Relaxed structures from a DFT study of the reaction N2H4* → 2 NH2* on Mo(110) precovered with 3.6 Br per nm²

They can include metastable forms and reference structures, such as a clean host or a free molecule. Learned potentials proposed many of the starting structures, and made any amorphous part.

A slab (Br4Mo64), relaxed in rev-vdW-DF2 with the first 32 atoms held:
68
Lattice="10.9074 0 0 -3.6358 10.2836 0 0 0 22.5" pbc="T T F"
Mo 0 0 6
Mo 2.727 0 6
Mo 5.454 0 6
Mo 8.181 0 6
Mo -0.909 2.571 6
Mo 1.818 2.571 6
Mo 4.545 2.571 6
Mo 7.272 2.571 6
Mo -1.818 5.142 6
Mo 0.909 5.142 6
Mo 3.636 5.142 6
Mo 6.363 5.142 6
Mo -2.727 7.713 6
Mo 0 7.713 6
Mo 2.727 7.713 6
Mo 5.454 7.713 6
Mo 0.909 1.285 8.226
Mo 3.636 1.285 8.226
Mo 6.363 1.285 8.226
Mo 9.089 1.285 8.226
Mo 0 3.856 8.226
Mo 2.727 3.856 8.226
Mo 5.454 3.856 8.226
Mo 8.181 3.856 8.226
Mo -0.909 6.427 8.226
Mo 1.818 6.427 8.226
Mo 4.545 6.427 8.226
Mo 7.272 6.427 8.226
Mo -1.818 8.998 8.226
Mo 0.909 8.998 8.226
Mo 3.636 8.998 8.226
Mo 6.363 8.998 8.226
Mo 1.814 2.548 10.446
Mo -0.912 2.584 10.449
Mo 7.271 2.558 10.447
Mo 0.018 7.718 10.447
Mo -0.925 10.275 10.445
Mo 8.178 0.001 10.478
Mo 10.896 0 10.475
Mo 4.54 2.574 10.473
Mo -1.817 5.144 10.467
Mo 0.917 5.141 10.477
Mo 3.642 5.143 10.471
Mo 6.376 5.16 10.451
Mo -2.72 7.708 10.472
Mo 2.723 7.702 10.462
Mo 5.46 7.722 10.461
Mo 1.807 10.282 10.469
Mo 0.948 1.28 12.598
Mo 3.603 1.327 12.631
Mo 6.38 1.27 12.633
Mo 9.046 1.343 12.637
Mo 0.048 3.809 12.597
Mo 5.47 3.821 12.588
Mo 8.238 3.833 12.621
Mo 2.688 3.89 12.635
Mo -0.872 6.395 12.63
Mo 4.578 6.351 12.626
Mo -1.828 9.023 12.592
Mo 0.931 8.998 12.597
Mo 3.592 9.049 12.611
Mo 1.721 6.489 12.653
Mo 7.175 6.482 12.654
Mo 6.454 8.948 12.651
Br 5.096 2.167 14.746
Br 8.508 5.522 14.718
Br 3.046 5.59 14.738
Br 5.131 9.878 14.718
